Relaxed surfaces of AsTe2IBe4 (I-4)

Miller indices refer to the conventional cell with roughly a = 5.6 Å, c = 11.3 Å. A slab's termination, or an adsorbate's site, needn't be the most stable one. Unless it was free, the lattice is the bulk crystal's, which may come from another functional.

A (102) slab (6 As, 24 Be, 6 I and 12 Te atoms), relaxed in r2SCAN+rVV10 with the first 16 atoms held:
48
Lattice="5.5572 0 0 0 15.7466 0 0 0 24.4962" pbc="T T F"
Be 1.359 0.018 11.077
Te 2.779 1.975 11.316
As 2.779 5.912 11.316
Be 1.42 7.641 11.327
I 2.779 9.849 11.316
Te 2.779 13.785 11.316
Be 1.566 4.08 11.408
Be 1.212 11.91 11.451
Be 4.137 5.93 13.045
I 0 0.014 13.284
Te 0 3.951 13.284
Te 0 7.888 13.284
As 0 11.824 13.284
Be 4.198 13.553 13.296
Be 3.991 2.075 13.42
Be 4.345 9.992 13.376
Te 2.883 1.914 7.212
Te 2.903 5.943 7.183
As 2.87 9.822 7.17
I 2.788 13.779 7.269
Be 1.863 3.956 7.787
Be 1.826 8.037 7.762
Be 1.814 11.503 7.858
Be 1.576 0.089 7.967
Be 4.167 9.83 8.892
Be 4.18 1.724 9.313
I 0.009 3.93 9.335
Te 0.003 7.877 9.33
Te 5.541 11.804 9.332
Be 3.888 6.106 9.411
Be 4.336 13.892 9.414
As 5.521 15.733 9.361
Be 1.36 11.822 15.019
As 2.764 2.011 15.244
Te 2.742 9.846 15.241
Be 1.375 3.72 15.345
I 2.796 5.921 15.278
Te 2.751 13.805 15.26
Be 1.583 0.199 15.49
Be 1.146 7.966 15.452
Be 4.39 2.054 16.667
Be 4.507 9.494 16.761
Be 4.548 13.878 16.758
Be 4.761 6.083 16.863
Te 0.073 0.086 17.401
Te 0.089 3.952 17.397
As 0.164 7.907 17.408
I 0.019 11.792 17.371

A (102) slab (9 As, 36 Be, 9 I and 18 Te atoms), relaxed in r2SCAN+rVV10 with the first 24 atoms held:
72
Lattice="5.5572 0 0 0 15.7466 0 0 0 30.4011" pbc="T T F"
Be 4.137 5.93 13.045
I 0 0.014 13.284
Te 0 3.951 13.284
Te 0 7.888 13.284
As 0 11.824 13.284
Be 4.198 13.553 13.296
Be 3.991 2.075 13.42
Be 4.345 9.992 13.376
Be 1.359 11.842 15.013
Be 1.566 0.157 15.345
As 2.779 1.99 15.252
Be 1.42 3.719 15.264
I 2.779 5.926 15.252
Te 2.779 9.863 15.252
Te 2.779 13.8 15.252
Be 1.212 7.987 15.388
Be 4.137 2.008 16.982
Te 0 0.028 17.221
Te 0 3.965 17.221
As 0 7.902 17.221
Be 4.198 9.631 17.232
I 0 11.838 17.221
Be 4.345 6.069 17.313
Be 3.991 13.899 17.356
Te 2.895 1.907 7.211
Te 2.914 5.941 7.173
As 2.88 9.821 7.162
I 2.803 13.777 7.269
Be 1.881 3.953 7.789
Be 1.841 8.037 7.76
Be 1.824 11.499 7.858
Be 1.596 0.079 7.98
Be 4.188 9.833 8.868
Be 4.206 1.721 9.3
I 0.025 3.929 9.335
Te 0.015 7.879 9.327
Te 5.556 11.798 9.337
Be 3.909 6.102 9.394
Be 4.351 13.888 9.423
As 5.54 15.729 9.378
Be 1.362 0.01 11.115
Te 2.8 1.975 11.298
As 2.789 5.92 11.291
Be 1.42 7.662 11.332
I 2.787 9.848 11.34
Te 2.782 13.771 11.308
Be 1.589 4.085 11.434
Be 1.227 11.865 11.466
Be 1.353 7.908 18.955
I 2.789 2.002 19.204
Te 2.794 5.945 19.209
Te 2.787 9.868 19.189
Be 1.572 11.973 19.247
As 2.782 13.82 19.205
Be 1.44 15.572 19.171
Be 1.208 4.08 19.319
Be 4.155 13.818 20.927
Te 5.532 11.836 21.125
Te 5.547 0.052 21.154
As 5.553 4.002 21.155
I 0.027 7.913 21.192
Be 4.163 5.708 21.268
Be 4.375 2.187 21.404
Be 3.935 9.961 21.359
Be 1.621 4.043 22.579
Be 1.744 11.49 22.648
Be 1.782 0.124 22.658
Be 1.993 8.074 22.772
Te 2.863 2.074 23.314
Te 2.874 5.944 23.317
As 2.95 9.904 23.31
I 2.809 13.78 23.272
